Relaxed crystal structures

TlFeS2 (C2/m), relaxed in r2SCAN:
{"group": "C2/m", "cell": {"a": 11.929, "b": 5.364, "c": 6.953, "beta": 118.03}, "sites": [["Tl", "4i", 0.1777, 0, 0.6458], ["Fe", "4g", 0, 0.2498, 0], ["S", "4i", 0.5381, 0, 0.2785], ["S", "4i", 0.166, 0, 0.0832]]}

FeGa3S6 (P1), relaxed in r2SCAN:
{"group": "P1", "cell": {"a": 6.472, "b": 6.464, "c": 7.08, "alpha": 90.51, "beta": 62.97, "gamma": 119.65}, "sites": [["Fe", "1a", 0.333, 0.667, 0], ["Ga", "1a", 0.6588, 0.3505, 0.0064], ["Ga", "1a", 0.3386, 0.5262, 0.4996], ["Ga", "1a", 0.6579, 0.1562, 0.5074], ["S", "1a", 0.7439, 0.8817, 0.3677], ["S", "1a", 0.0656, 0.5405, 0.3826], ["S", "1a", 0.4017, 0.2112, 0.3883], ["S", "1a", 0.7319, 0.7081, 0.8792], ["S", "1a", 0.0677, 0.3712, 0.8806], ["S", "1a", 0.4006, 0.0448, 0.8884]]}
